Relaxed surfaces of Al2Si2O7 (Pnma)

Miller indices refer to the conventional cell with roughly a = 9.0 Å, b = 13.3 Å, c = 4.9 Å. A slab's termination, or an adsorbate's site, needn't be the most stable one. Unless it was free, the lattice is the bulk crystal's, which may come from another functional.

A (010) slab (8 Al, 28 O and 8 Si atoms), relaxed in r2SCAN:
44
Lattice="4.9811 0 0 0 9.3738 0 0 0 25.751" pbc="T T F"
O 3.09 1.863 7.359
O 2.37 4.437 7.411
O 4.382 6.55 7.359
O 0.12 9.124 7.411
Al 4.653 1.339 7.68
Al 2.819 6.026 7.68
Si 2.248 3.002 8.121
Si 0.243 7.689 8.121
O 0.716 2.541 8.2
O 1.774 7.228 8.2
O 2.857 3.14 9.645
O 4.614 7.827 9.645
Si 2.365 3.768 11.046
Si 0.126 8.455 11.046
O 4.748 0.637 11.138
O 2.724 5.324 11.138
O 0.831 3.444 11.361
O 1.659 8.131 11.361
Al 4.843 2.153 11.939
Al 2.628 6.84 11.939
O 3.203 2.87 12.218
O 4.269 7.557 12.218
O 0.712 1.817 13.533
O 1.778 6.504 13.533
Al 2.353 2.534 13.812
Al 0.138 7.22 13.812
O 3.322 1.243 14.39
O 4.15 5.93 14.39
O 2.257 4.05 14.613
O 0.233 8.737 14.613
Si 4.855 0.919 14.705
Si 2.616 5.606 14.705
O 0.367 1.547 16.106
O 2.124 6.234 16.106
Si 4.738 1.685 17.63
O 3.207 2.146 17.551
Si 2.734 6.372 17.63
O 4.265 6.833 17.551
Al 2.162 3.348 18.071
Al 0.328 8.035 18.071
O 4.861 0.25 18.34
O 2.611 4.937 18.34
O 0.599 2.824 18.392
O 1.891 7.511 18.392

A (110) slab (16 Al, 56 O and 16 Si atoms), relaxed in r2SCAN with the first 38 atoms held:
88
Lattice="4.9811 0 0 0 16.2088 0 0 0 29.3375" pbc="T T F"
Al 2.577 13.999 11.199
O 0.232 1.008 11.352
Al 2.404 6.151 11.56
O 4.231 14.579 11.624
O 0.463 3.558 12.022
O 2.723 9.782 12.296
Si 4.907 2.089 12.471
O 1.606 14.134 12.595
O 3.375 2.13 12.919
Si 0.074 14.175 13.043
O 2.258 6.481 13.218
O 4.518 12.705 13.492
O 0.75 1.684 13.89
Al 2.577 10.112 13.954
O 4.749 15.255 14.161
Al 2.404 2.264 14.315
O 1.606 11.385 14.543
Si 2.565 7.179 14.607
O 4.231 10.321 14.642
O 1.74 8.652 14.695
Si 0.074 11.795 14.73
O 4.096 7.588 14.794
Al 4.895 0.501 15.022
O 2.258 3.719 15.176
O 3.241 1.081 15.447
Al 0.086 8.861 15.384
O 2.028 6.269 15.846
O 4.749 12.492 16.12
Si 2.565 4.799 16.294
O 0.885 0.635 16.419
O 4.096 4.84 16.743
Si 2.416 0.676 16.867
O 0.232 9.192 17.041
O 2.953 15.415 17.316
O 1.74 4.394 17.714
Al 4.895 12.823 17.777
O 2.723 1.757 17.985
Al 0.086 4.975 18.139
O 0.435 3.373 7.129
O 2.555 11.79 7.769
O 1.733 14.653 7.859
Al 4.35 4.432 8.086
Si 1.445 2.853 8.271
O 2.825 3.634 8.275
Al 1.444 12.982 8.39
O 1.657 1.204 8.505
O 4.569 6.105 8.585
Si 2.264 15.88 8.772
O 4.938 12.258 8.942
Si 3.467 11.631 9.084
O 3.84 15.876 9.122
O 0.392 3.614 9.499
O 3.312 10.146 9.779
Al 4.953 7.219 9.886
O 2.554 12.737 10.019
O 1.627 15.305 10.24
O 1.105 8.546 10.31
Al 4.913 15.821 10.47
Si 4.946 4.48 10.83
O 3.396 7.614 10.797
Si 2.562 9.107 10.813
O 0.795 5.912 10.906
O 3.405 4.848 10.996
O 0.915 14.125 18.341
O 3.286 13.062 18.431
Si 0.072 9.866 18.524
O 0.906 11.36 18.54
Si 2.455 14.494 18.508
Al 2.423 3.153 18.868
O 3.596 10.428 19.028
O 4.117 3.669 19.097
O 0.064 6.236 19.318
Al 2.463 11.754 19.451
O 0.821 8.827 19.558
O 2.883 15.359 19.838
O 1.349 3.098 20.216
Si 0.976 7.342 20.253
O 2.448 6.715 20.396
Si 4.755 3.094 20.566
O 4.147 1.561 20.832
O 2.079 12.869 20.752
Al 3.935 5.992 20.948
O 0.334 15.339 21.063
Si 3.936 16.12 21.067
Al 1.859 14.542 21.252
O 4.224 4.321 21.479
O 0.065 7.184 21.568
O 2.926 15.601 22.208
